Relaxed structures from a DFT study of these cases:
- HfCl4 adsorbed on bare NiSi(010), in the setting Pnma, whose b is the shortest axis
- the reaction HfCl4 → HfCl3* + Cl* (with further changes of bonds) on bare NiSi(010), in the setting Pnma, whose b is the shortest axis

They can include metastable forms and reference structures, such as a clean host or a free molecule. Learned potentials proposed many of the starting structures, and made any amorphous part.

A slab (Cl4HfNi40Si40), relaxed in r2SCAN+rVV10 with the first 32 atoms held:
85
Lattice="10.1792 0 0 0 11.0949 0 0 0 25" pbc="T T F"
Si 4.181 0.468 6
Si 9.271 0.468 6
Si 1.636 2.305 6
Si 6.726 2.305 6
Ni 5.048 3.819 6
Ni 10.138 3.819 6
Ni 2.504 4.502 6
Ni 7.593 4.502 6
Si 4.181 6.016 6
Si 9.271 6.016 6
Si 1.636 7.853 6
Si 6.726 7.853 6
Ni 5.048 9.367 6
Ni 10.138 9.367 6
Ni 2.504 10.049 6
Ni 7.593 10.049 6
Ni 2.586 1.046 7.674
Ni 7.676 1.046 7.674
Ni 0.041 1.728 7.674
Ni 5.131 1.728 7.674
Si 3.453 3.242 7.674
Si 8.543 3.242 7.674
Si 0.908 5.079 7.674
Si 5.998 5.079 7.674
Ni 2.586 6.593 7.674
Ni 7.676 6.593 7.674
Ni 0.041 7.276 7.674
Ni 5.131 7.276 7.674
Si 3.453 8.79 7.674
Si 8.543 8.79 7.674
Si 0.908 10.626 7.674
Si 5.998 10.626 7.674
Si 4.168 5.808 9.169
Si 9.242 5.813 9.171
Si 6.731 8.044 9.165
Si 1.632 8.052 9.156
Ni 10.1 9.477 9.348
Si 4.179 0.565 9.402
Si 9.265 0.574 9.416
Si 1.618 2.195 9.397
Si 6.72 2.186 9.411
Ni 5.036 3.705 9.376
Ni 10.111 3.702 9.37
Ni 5.019 9.473 9.35
Ni 2.485 10.163 9.359
Ni 7.574 10.165 9.363
Ni 2.468 4.363 9.456
Ni 7.551 4.358 9.456
Ni 0.021 7.272 10.542
Ni 5.12 7.262 10.54
Ni 2.557 6.618 10.555
Ni 7.644 6.617 10.585
Si 0.786 5.175 10.917
Si 3.42 8.708 10.874
Si 8.5 8.718 10.886
Si 5.897 5.166 10.972
Ni 2.571 1.096 11.182
Ni 7.658 1.117 11.245
Ni 0.03 1.613 11.242
Ni 5.117 1.624 11.23
Si 3.61 3.316 11.25
Si 0.979 10.525 11.178
Si 6.079 10.525 11.186
Si 8.821 3.4 11.329
Si 6.652 2.893 12.395
Ni 2.49 4.997 12.425
Ni 7.59 4.987 12.463
Si 4.227 6.553 12.503
Si 9.272 6.597 12.519
Si 1.696 7.422 12.522
Ni 5.011 8.876 12.495
Ni 10.1 8.893 12.497
Si 1.555 2.753 12.559
Si 6.799 7.421 12.571
Ni 2.448 9.62 12.615
Ni 7.536 9.63 12.634
Si 4.139 11.06 12.588
Si 9.229 11.076 12.609
Ni 4.952 4.359 12.884
Ni 0.004 4.472 12.913
Cl 2.122 2.075 14.624
Hf 2.394 4.663 14.824
Cl 4.709 4.006 15.225
Cl 10.164 4.437 15.247
Cl 2.573 6.657 16.017

A slab (Cl4HfNi40Si40), relaxed in r2SCAN+rVV10 with the first 32 atoms held:
85
Lattice="10.1792 0 0 0 11.0949 0 0 0 25" pbc="T T F"
Si 4.181 0.468 6
Si 9.271 0.468 6
Si 1.636 2.305 6
Si 6.726 2.305 6
Ni 5.048 3.819 6
Ni 10.138 3.819 6
Ni 2.504 4.502 6
Ni 7.593 4.502 6
Si 4.181 6.016 6
Si 9.271 6.016 6
Si 1.636 7.853 6
Si 6.726 7.853 6
Ni 5.048 9.367 6
Ni 10.138 9.367 6
Ni 2.504 10.049 6
Ni 7.593 10.049 6
Ni 2.586 1.046 7.674
Ni 7.676 1.046 7.674
Ni 0.041 1.728 7.674
Ni 5.131 1.728 7.674
Si 3.453 3.242 7.674
Si 8.543 3.242 7.674
Si 0.908 5.079 7.674
Si 5.998 5.079 7.674
Ni 2.586 6.593 7.674
Ni 7.676 6.593 7.674
Ni 0.041 7.276 7.674
Ni 5.131 7.276 7.674
Si 3.453 8.79 7.674
Si 8.543 8.79 7.674
Si 0.908 10.626 7.674
Si 5.998 10.626 7.674
Si 4.18 5.815 9.163
Si 9.265 5.847 9.186
Si 1.609 8.066 9.154
Si 6.729 8.055 9.177
Ni 4.987 9.464 9.342
Si 4.159 0.556 9.424
Si 1.617 2.179 9.43
Si 6.728 2.187 9.416
Ni 5.047 3.702 9.358
Ni 10.123 3.717 9.375
Ni 2.472 4.37 9.383
Ni 7.57 4.385 9.387
Ni 10.082 9.495 9.372
Ni 2.448 10.169 9.392
Ni 7.592 10.17 9.357
Si 9.277 0.609 9.498
Ni 2.572 6.629 10.513
Ni 7.671 6.641 10.587
Ni 0.017 7.291 10.601
Ni 5.099 7.273 10.555
Si 0.869 5.183 10.872
Si 5.963 5.193 10.87
Si 3.359 8.739 10.931
Si 8.487 8.782 10.969
Si 6.095 10.445 11.119
Ni 7.64 1.088 11.212
Ni 5.129 1.663 11.205
Si 8.567 3.227 11.179
Si 3.541 3.282 11.165
Si 0.856 10.521 11.229
Ni 2.558 1.066 11.258
Ni 0.088 1.69 11.332
Ni 7.571 4.949 12.448
Ni 2.493 4.985 12.408
Si 9.372 6.373 12.518
Si 4.259 6.472 12.546
Si 1.763 7.374 12.511
Si 6.774 7.464 12.511
Ni 4.961 8.867 12.486
Si 1.672 2.83 12.623
Ni 10.069 4.17 12.558
Ni 4.979 4.262 12.586
Ni 10.13 8.74 12.599
Si 4.182 11.091 12.621
Si 6.686 2.828 12.747
Ni 2.43 9.659 12.77
Ni 7.459 9.721 12.781
Si 6.353 0.617 13.336
Hf 0.392 0.366 13.808
Cl 9.049 9.549 14.436
Cl 2.182 2.128 14.636
Cl 1.999 10.073 15.033
Cl 9.12 1.695 15.127

A slab (Cl4HfNi40Si40), relaxed in r2SCAN+rVV10 with the first 32 atoms held:
85
Lattice="10.1792 0 0 0 11.0949 0 0 0 25" pbc="T T F"
Si 4.181 0.468 6
Si 9.271 0.468 6
Si 1.636 2.305 6
Si 6.726 2.305 6
Ni 5.048 3.819 6
Ni 10.138 3.819 6
Ni 2.504 4.502 6
Ni 7.593 4.502 6
Si 4.181 6.016 6
Si 9.271 6.016 6
Si 1.636 7.853 6
Si 6.726 7.853 6
Ni 5.048 9.367 6
Ni 10.138 9.367 6
Ni 2.504 10.049 6
Ni 7.593 10.049 6
Ni 2.586 1.046 7.674
Ni 7.676 1.046 7.674
Ni 0.041 1.728 7.674
Ni 5.131 1.728 7.674
Si 3.453 3.242 7.674
Si 8.543 3.242 7.674
Si 0.908 5.079 7.674
Si 5.998 5.079 7.674
Ni 2.586 6.593 7.674
Ni 7.676 6.593 7.674
Ni 0.041 7.276 7.674
Ni 5.131 7.276 7.674
Si 3.453 8.79 7.674
Si 8.543 8.79 7.674
Si 0.908 10.626 7.674
Si 5.998 10.626 7.674
Si 4.127 5.798 9.178
Si 9.241 5.809 9.177
Si 1.614 8.047 9.181
Si 6.695 8.056 9.17
Si 4.19 0.586 9.388
Si 9.276 0.572 9.366
Si 1.628 2.173 9.378
Si 6.709 2.187 9.375
Ni 5.008 3.672 9.377
Ni 10.125 3.692 9.357
Ni 5.023 9.511 9.417
Ni 10.119 9.506 9.422
Ni 2.479 10.193 9.377
Ni 7.565 10.191 9.379
Ni 2.454 4.331 9.464
Ni 7.571 4.338 9.471
Ni 2.54 6.615 10.603
Ni 7.623 6.61 10.572
Ni 0.015 7.235 10.575
Ni 5.094 7.239 10.553
Si 3.393 8.696 10.809
Si 8.487 8.686 10.8
Si 0.801 5.149 10.9
Si 5.868 5.137 10.859
Ni 2.626 1.214 11.196
Ni 7.721 1.206 11.162
Ni 0.08 1.475 11.215
Ni 5.176 1.495 11.24
Si 8.912 3.319 11.358
Si 3.932 3.379 11.496
Si 1.317 10.441 11.471
Si 6.392 10.456 11.463
Si 1.441 2.959 12.271
Ni 7.611 4.878 12.335
Si 9.002 10.811 12.334
Ni 2.522 4.897 12.392
Ni 5.044 8.909 12.414
Ni 10.15 8.888 12.424
Si 3.912 10.836 12.36
Si 6.579 2.813 12.509
Si 3.817 6.848 12.635
Si 8.907 6.849 12.614
Si 6.354 6.972 12.623
Si 1.256 6.915 12.725
Ni 2.523 8.87 12.835
Ni 7.621 8.896 12.823
Ni 10.118 4.81 12.98
Ni 5.169 4.878 13.004
Cl 7.142 2.131 14.6
Hf 7.515 4.706 14.788
Cl 9.817 4.068 15.241
Cl 5.122 4.574 15.318
Cl 7.738 6.707 15.986

A slab (Cl4HfNi40Si40), relaxed in r2SCAN+rVV10 with the first 32 atoms held:
85
Lattice="10.1792 0 0 0 11.0949 0 0 0 25" pbc="T T F"
Si 4.181 0.468 6
Si 9.271 0.468 6
Si 1.636 2.305 6
Si 6.726 2.305 6
Ni 5.048 3.819 6
Ni 10.138 3.819 6
Ni 2.504 4.502 6
Ni 7.593 4.502 6
Si 4.181 6.016 6
Si 9.271 6.016 6
Si 1.636 7.853 6
Si 6.726 7.853 6
Ni 5.048 9.367 6
Ni 10.138 9.367 6
Ni 2.504 10.049 6
Ni 7.593 10.049 6
Ni 2.586 1.046 7.674
Ni 7.676 1.046 7.674
Ni 0.041 1.728 7.674
Ni 5.131 1.728 7.674
Si 3.453 3.242 7.674
Si 8.543 3.242 7.674
Si 0.908 5.079 7.674
Si 5.998 5.079 7.674
Ni 2.586 6.593 7.674
Ni 7.676 6.593 7.674
Ni 0.041 7.276 7.674
Ni 5.131 7.276 7.674
Si 3.453 8.79 7.674
Si 8.543 8.79 7.674
Si 0.908 10.626 7.674
Si 5.998 10.626 7.674
Si 4.186 5.824 9.164
Si 9.266 5.816 9.156
Si 1.623 8.061 9.168
Si 6.697 8.059 9.169
Ni 7.555 4.391 9.347
Si 4.174 0.588 9.411
Si 9.254 0.579 9.397
Si 1.635 2.208 9.403
Si 6.72 2.2 9.415
Ni 5.028 3.702 9.364
Ni 10.12 3.705 9.361
Ni 2.474 4.394 9.353
Ni 2.49 10.163 9.376
Ni 7.565 10.17 9.374
Ni 5.005 9.512 9.457
Ni 10.101 9.505 9.455
Ni 2.574 6.608 10.539
Ni 7.655 6.598 10.538
Ni 0.011 7.251 10.554
Ni 5.1 7.252 10.583
Si 0.873 5.162 10.874
Si 5.956 5.151 10.884
Si 8.419 8.693 10.917
Si 3.354 8.703 10.97
Ni 2.573 1.149 11.232
Ni 7.665 1.163 11.24
Ni 0.027 1.674 11.183
Ni 5.114 1.655 11.244
Si 3.539 3.345 11.19
Si 8.619 3.344 11.182
Si 1.064 10.553 11.249
Si 6.286 10.463 11.337
Ni 10.125 8.874 12.424
Si 4.112 10.975 12.395
Ni 2.466 4.995 12.493
Ni 7.557 4.978 12.494
Si 9.327 6.456 12.523
Si 1.683 7.318 12.503
Si 6.725 7.263 12.519
Ni 5.048 8.878 12.464
Si 9.185 0.018 12.559
Si 1.592 2.813 12.586
Si 6.681 2.798 12.603
Ni 4.993 4.25 12.639
Ni 10.083 4.259 12.621
Si 4.25 6.456 12.573
Ni 7.641 9.381 12.921
Ni 2.407 9.514 12.879
Cl 9.749 0.697 14.624
Hf 10.031 9.201 14.824
Cl 2.163 9.868 15.223
Cl 7.622 9.421 15.252
Cl 0.038 7.201 16.004

A slab (Cl4HfNi40Si40), relaxed in r2SCAN+rVV10 with the first 32 atoms held:
85
Lattice="10.1792 0 0 0 11.0949 0 0 0 25" pbc="T T F"
Si 4.181 0.468 6
Si 9.271 0.468 6
Si 1.636 2.305 6
Si 6.726 2.305 6
Ni 5.048 3.819 6
Ni 10.138 3.819 6
Ni 2.504 4.502 6
Ni 7.593 4.502 6
Si 4.181 6.016 6
Si 9.271 6.016 6
Si 1.636 7.853 6
Si 6.726 7.853 6
Ni 5.048 9.367 6
Ni 10.138 9.367 6
Ni 2.504 10.049 6
Ni 7.593 10.049 6
Ni 2.586 1.046 7.674
Ni 7.676 1.046 7.674
Ni 0.041 1.728 7.674
Ni 5.131 1.728 7.674
Si 3.453 3.242 7.674
Si 8.543 3.242 7.674
Si 0.908 5.079 7.674
Si 5.998 5.079 7.674
Ni 2.586 6.593 7.674
Ni 7.676 6.593 7.674
Ni 0.041 7.276 7.674
Ni 5.131 7.276 7.674
Si 3.453 8.79 7.674
Si 8.543 8.79 7.674
Si 0.908 10.626 7.674
Si 5.998 10.626 7.674
Si 4.175 5.812 9.161
Si 9.268 5.809 9.162
Si 1.63 8.06 9.167
Si 6.705 8.057 9.168
Si 4.152 0.583 9.411
Si 9.266 0.582 9.415
Si 6.724 2.193 9.427
Ni 5.025 3.701 9.383
Ni 10.124 3.696 9.352
Ni 2.464 4.377 9.354
Ni 7.557 4.38 9.373
Ni 4.992 9.5 9.401
Ni 10.108 9.495 9.396
Ni 2.477 10.168 9.379
Ni 7.578 10.169 9.371
Si 1.638 2.176 9.452
Ni 2.57 6.607 10.533
Ni 7.664 6.607 10.547
Ni 0.033 7.241 10.552
Ni 5.092 7.266 10.553
Si 0.879 5.139 10.884
Si 5.95 5.187 10.877
Si 8.503 8.685 10.866
Si 3.36 8.718 10.953
Ni 0.041 1.657 11.217
Ni 5.086 1.685 11.201
Si 3.427 3.308 11.193
Si 8.671 3.32 11.19
Si 1.011 10.517 11.246
Si 6.062 10.585 11.181
Ni 2.552 1.103 11.334
Ni 7.665 1.115 11.269
Ni 7.571 4.966 12.444
Ni 5.04 8.922 12.429
Ni 10.078 8.886 12.449
Si 6.677 2.817 12.518
Ni 2.454 5.005 12.503
Si 4.263 6.449 12.533
Si 1.667 7.364 12.482
Si 6.796 7.416 12.521
Si 9.22 0.008 12.615
Ni 4.959 4.213 12.562
Ni 10.089 4.27 12.642
Si 9.333 6.476 12.552
Ni 7.531 9.633 12.589
Si 4.157 11.084 12.626
Si 1.61 2.778 12.789
Ni 2.439 9.594 12.822
Cl 9.64 0.757 14.746
Hf 1.997 0.904 14.672
Cl 4.524 0.904 14.688
Cl 2.046 9.618 15.108
Cl 2.017 2.072 16.664

A slab (Cl4HfNi40Si40), relaxed in r2SCAN+rVV10 with the first 32 atoms held:
85
Lattice="10.1792 0 0 0 11.0949 0 0 0 25" pbc="T T F"
Si 4.181 0.468 6
Si 9.271 0.468 6
Si 1.636 2.305 6
Si 6.726 2.305 6
Ni 5.048 3.819 6
Ni 10.138 3.819 6
Ni 2.504 4.502 6
Ni 7.593 4.502 6
Si 4.181 6.016 6
Si 9.271 6.016 6
Si 1.636 7.853 6
Si 6.726 7.853 6
Ni 5.048 9.367 6
Ni 10.138 9.367 6
Ni 2.504 10.049 6
Ni 7.593 10.049 6
Ni 2.586 1.046 7.674
Ni 7.676 1.046 7.674
Ni 0.041 1.728 7.674
Ni 5.131 1.728 7.674
Si 3.453 3.242 7.674
Si 8.543 3.242 7.674
Si 0.908 5.079 7.674
Si 5.998 5.079 7.674
Ni 2.586 6.593 7.674
Ni 7.676 6.593 7.674
Ni 0.041 7.276 7.674
Ni 5.131 7.276 7.674
Si 3.453 8.79 7.674
Si 8.543 8.79 7.674
Si 0.908 10.626 7.674
Si 5.998 10.626 7.674
Si 4.184 5.816 9.178
Si 9.255 5.834 9.181
Si 6.729 8.042 9.179
Si 1.621 8.051 9.177
Ni 5.018 9.469 9.343
Ni 2.497 10.161 9.338
Si 4.204 0.575 9.439
Si 9.267 0.585 9.427
Si 1.626 2.214 9.402
Si 6.698 2.207 9.418
Ni 5.026 3.712 9.352
Ni 10.116 3.714 9.383
Ni 2.477 4.383 9.391
Ni 7.543 4.396 9.36
Ni 10.089 9.495 9.405
Ni 7.577 10.153 9.366
Ni 2.586 6.624 10.561
Ni 7.644 6.608 10.592
Ni 5.131 7.238 10.563
Ni 0.005 7.274 10.585
Si 0.88 5.187 10.876
Si 3.441 8.715 10.882
Si 5.946 5.104 10.964
Si 8.439 8.722 10.97
Ni 2.601 1.109 11.149
Ni 7.654 1.092 11.177
Si 3.585 3.344 11.248
Si 8.54 3.287 11.169
Si 6.012 10.533 11.185
Si 1.064 10.564 11.178
Ni 0.037 1.683 11.27
Ni 5.137 1.669 11.28
Ni 10.138 8.947 12.434
Ni 10.098 4.152 12.547
Ni 7.602 4.942 12.492
Ni 2.45 4.982 12.466
Si 9.396 6.385 12.545
Si 4.241 6.454 12.512
Ni 4.99 8.853 12.503
Si 9.231 11.057 12.46
Si 1.696 7.392 12.555
Si 6.804 7.414 12.553
Ni 2.46 9.59 12.633
Si 4.126 0.015 12.71
Si 1.667 2.719 12.658
Si 6.792 2.706 12.802
Ni 5.019 4.246 12.789
Ni 7.468 9.694 12.753
Cl 2.328 1.978 14.598
Hf 5.123 1.566 14.676
Cl 6.813 10.83 14.774
Cl 4.917 3.99 15.079
Cl 4.657 1.047 16.906
